Relaxed structures from a DFT study of AlMe3 adsorbed on fluorinated rutile SnO2(110), with 4.7 terminal F and 4.7 bridging F per nm²

They can include metastable forms and reference structures, such as a clean host or a free molecule. Learned potentials proposed many of the starting structures, and made any amorphous part.

A slab (AlC3F24H9O84Sn48), relaxed in r2SCAN+rVV10 with the first 78 atoms held:
169
Lattice="11.7086 0 0 4.0184 10.9974 0 0 0 35" pbc="T T F"
F 2.622 1.834 5.001
F 5.241 3.667 5.001
F 7.865 5.499 5.001
F 10.487 7.33 5.001
F 13.108 9.16 5.001
F 4.019 10.996 5
F 7.162 0.92 5.77
F 9.783 2.751 5.77
F 12.404 4.586 5.769
F 3.317 6.419 5.77
F 5.939 8.251 5.77
F 8.559 10.085 5.769
Sn 11.705 0.003 6.897
Sn 2.618 1.837 6.897
Sn 5.239 3.67 6.898
Sn 7.86 5.502 6.898
Sn 10.481 7.336 6.897
Sn 13.102 9.168 6.897
O 9.626 0.186 7.003
O 4.697 1.655 7.011
O 12.247 2.019 7.004
O 7.318 3.487 7.01
O 3.159 3.853 7.006
O 9.939 5.321 7.011
O 5.781 5.686 7.006
O 12.559 7.154 7.012
O 8.402 7.519 7.005
O 3.473 8.987 7.01
O 11.023 9.352 7.005
O 6.094 10.82 7.011
Sn 5.851 0.004 7.1
Sn 8.472 1.837 7.101
Sn 11.093 3.67 7.098
Sn 13.714 5.503 7.1
Sn 4.627 7.336 7.1
Sn 7.248 9.169 7.099
O 7.161 0.921 8.353
O 9.782 2.755 8.352
O 12.402 4.587 8.352
O 3.316 6.42 8.352
O 5.937 8.254 8.352
O 8.558 10.087 8.352
O 11.704 0.006 8.982
O 2.617 1.838 8.983
O 5.239 3.671 8.984
O 7.86 5.503 8.984
O 10.481 7.336 8.983
O 13.102 9.17 8.983
Sn 1.308 0.92 10.277
Sn 3.929 2.753 10.277
Sn 6.55 4.586 10.278
Sn 9.171 6.419 10.278
Sn 11.792 8.252 10.277
Sn 14.413 10.085 10.277
O 9.217 0.771 10.363
Sn 7.162 0.921 10.416
O 5.106 1.071 10.364
O 11.839 2.604 10.364
Sn 9.783 2.753 10.415
O 7.727 2.903 10.363
O 2.751 4.437 10.364
Sn 12.404 4.586 10.414
O 10.348 4.736 10.364
O 5.373 6.27 10.362
Sn 3.317 6.42 10.415
O 12.969 6.569 10.362
O 7.994 8.103 10.363
Sn 5.938 8.252 10.415
O 3.882 8.402 10.363
O 10.614 9.936 10.362
Sn 8.559 10.085 10.415
O 6.503 10.235 10.362
O 11.706 0.004 11.594
O 2.618 1.837 11.595
O 5.239 3.671 11.595
O 7.86 5.504 11.595
O 10.482 7.336 11.595
O 13.102 9.169 11.594
O 7.162 0.921 12.47
O 9.773 2.747 12.466
O 12.395 4.581 12.452
O 3.325 6.426 12.452
O 5.947 8.26 12.466
O 8.559 10.086 12.469
Sn 11.706 0.005 13.632
Sn 2.618 1.836 13.631
Sn 5.241 3.671 13.629
Sn 7.86 5.503 13.634
Sn 10.48 7.336 13.63
Sn 13.102 9.169 13.627
O 9.65 0.153 13.724
O 4.672 1.691 13.728
O 12.269 1.989 13.711
O 7.296 3.522 13.723
O 3.182 3.822 13.706
O 9.916 5.352 13.714
Sn 13.714 5.503 13.727
O 5.805 5.655 13.713
O 12.539 7.183 13.704
O 8.426 7.484 13.723
O 3.451 9.019 13.716
O 11.047 9.315 13.723
O 6.071 10.853 13.722
Sn 5.851 0.005 13.782
Sn 8.47 1.835 13.79
Sn 11.083 3.663 13.758
Sn 4.638 7.344 13.758
Sn 7.252 9.171 13.789
O 7.162 0.921 15.099
O 9.795 2.762 15.105
O 12.409 4.59 15.056
O 3.312 6.413 15.052
O 5.929 8.245 15.104
O 8.559 10.085 15.099
O 11.707 0.011 15.724
O 2.598 1.859 15.721
O 5.229 3.696 15.718
O 7.861 5.503 15.729
O 10.494 7.312 15.721
O 13.111 9.145 15.714
Sn 1.311 0.919 16.978
Sn 3.939 2.745 16.95
Sn 6.552 4.583 16.974
Sn 9.169 6.425 16.973
Sn 11.782 8.262 16.958
Sn 14.406 10.084 16.954
O 9.243 0.742 17.093
O 5.088 1.102 17.08
O 7.71 2.939 17.105
O 2.767 4.417 17.126
Sn 12.404 4.589 17.087
O 5.365 6.228 17.148
Sn 3.319 6.419 17.082
O 12.953 6.592 17.127
O 8.011 8.07 17.104
O 3.837 8.405 17.131
O 10.634 9.904 17.088
O 6.476 10.266 17.098
Sn 7.162 0.92 17.177
O 11.884 2.601 17.157
Sn 9.78 2.751 17.183
O 10.357 4.778 17.154
Sn 5.939 8.256 17.182
Sn 8.559 10.088 17.177
F 2.637 1.854 18.317
F 5.226 3.671 18.314
F 7.861 5.504 18.318
F 10.493 7.335 18.317
F 13.099 9.157 18.309
F 15.711 10.98 18.31
F 7.175 0.921 19.083
F 9.848 2.766 19.096
F 12.598 4.717 19.141
F 3.137 6.306 19.129
F 5.874 8.24 19.092
F 8.538 10.101 19.084
Al 13.72 5.536 20.34
H 12.438 2.423 20.352
H 12.26 7.655 20.441
H 3.334 3.329 20.509
C 0.639 1.389 20.646
H 1.522 0.778 20.767
H 11.368 0.984 20.843
C 3.033 4.128 21.193
C 12.703 6.962 21.161
H 3.954 4.531 21.625
H 11.881 6.57 21.766
H 13.328 7.562 21.829
H 2.485 3.654 22.012
